Relaxed surfaces of Ti9W2O24 (C2)

Miller indices refer to the conventional cell with roughly a = 5.3 Å, b = 5.3 Å, c = 28.3 Å, beta = 89.8°. A slab's termination, or an adsorbate's site, needn't be the most stable one. Unless it was free, the lattice is the bulk crystal's, which may come from another functional.

A (001) slab (24 O, 9 Ti and 2 W atoms), relaxed in r2SCAN+rVV10:
35
Lattice="3.7769 0 0 -0.0007 3.7769 0 0 0 42.3926" pbc="T T F"
O 0.066 1.883 7.359
W 0.156 1.884 9.044
O 1.957 1.884 9.275
O 0.023 3.771 9.559
O 0.015 1.87 11.294
Ti 3.764 0.06 11.702
O 1.888 3.748 12.077
O 3.775 0.022 13.651
Ti 1.885 3.761 14.047
O 1.887 1.886 14.451
O 1.887 3.773 16.032
Ti 1.888 1.884 16.432
O -0.001 1.885 16.832
O 1.888 1.886 18.415
Ti 3.776 1.887 18.814
O -0.001 3.775 19.214
O 0.001 1.887 20.797
Ti 0.001 3.775 21.196
O 1.889 3.775 21.596
O 0.002 0 23.179
Ti 1.89 0 23.578
O 1.89 1.889 23.978
O 1.892 0 25.561
Ti 1.892 1.889 25.96
O 0.004 1.889 26.361
O 1.89 1.89 27.942
Ti 0.016 1.891 28.346
O 3.755 0.002 28.742
O 0.029 1.888 30.315
Ti 3.717 0.013 30.69
O 1.906 3.761 31.099
O 0.005 3.753 32.834
O 1.893 1.82 33.117
W 1.892 3.621 33.349
O 1.893 3.711 35.033

A (001) slab (48 O, 18 Ti and 4 W atoms), relaxed in r2SCAN+rVV10 with the first 38 atoms held:
70
Lattice="3.7769 0 0 -0.0007 3.7769 0 0 0 70.6314" pbc="T T F"
O 0.001 1.887 20.797
Ti 0 3.776 21.196
O 1.889 3.776 21.595
O 0 3.776 23.179
Ti 1.889 3.776 23.577
O 1.889 1.887 23.976
O 1.889 3.776 25.56
Ti 1.889 1.887 25.959
O 0.001 1.887 26.359
O 1.887 1.888 27.94
Ti 0.011 1.888 28.343
O 3.755 3.776 28.74
O 0.02 1.886 30.313
Ti 3.718 0.011 30.69
O 1.898 3.757 31.097
O -0.001 3.747 32.822
O 1.887 1.812 33.103
W 1.886 3.605 33.334
O 1.882 3.703 35.023
O 3.77 1.814 35.609
W 0.091 1.81 37.297
O 1.884 1.809 37.529
O 3.726 3.697 37.809
O 3.716 1.798 39.535
Ti 3.684 3.755 39.942
O 1.81 3.677 40.318
O 3.697 3.718 41.892
Ti 1.808 3.685 42.288
O 1.809 1.809 42.691
O 1.809 3.696 44.273
Ti 1.809 1.807 44.673
O 3.697 1.807 45.071
O 1.809 1.807 46.655
Ti 3.697 1.807 47.054
O 3.697 3.696 47.453
O 3.697 1.807 49.036
Ti 3.697 3.696 49.435
O 1.809 3.696 49.834
O 0.066 1.883 7.359
W 0.156 1.884 9.044
O 1.957 1.884 9.275
O 0.023 3.771 9.559
O 0.015 1.87 11.294
Ti 3.764 0.06 11.702
O 1.888 3.748 12.077
O 3.775 0.022 13.651
Ti 1.885 3.761 14.047
O 1.887 1.886 14.451
O 1.887 3.773 16.032
Ti 1.888 1.884 16.432
O -0.001 1.885 16.832
O 1.888 1.886 18.415
Ti 3.776 1.887 18.814
O -0.001 3.775 19.214
O 3.698 3.697 51.417
Ti 1.809 3.697 51.817
O 1.81 1.808 52.216
O 1.811 3.697 53.8
Ti 1.812 1.808 54.199
O 3.7 1.809 54.6
O 1.81 1.81 56.18
Ti 3.712 1.81 56.584
O 3.674 3.698 56.981
O 3.725 1.808 58.554
Ti 3.636 3.709 58.929
O 1.826 3.681 59.338
O 3.702 3.673 61.073
O 1.813 1.74 61.356
W 1.812 3.541 61.587
O 1.813 3.63 63.272
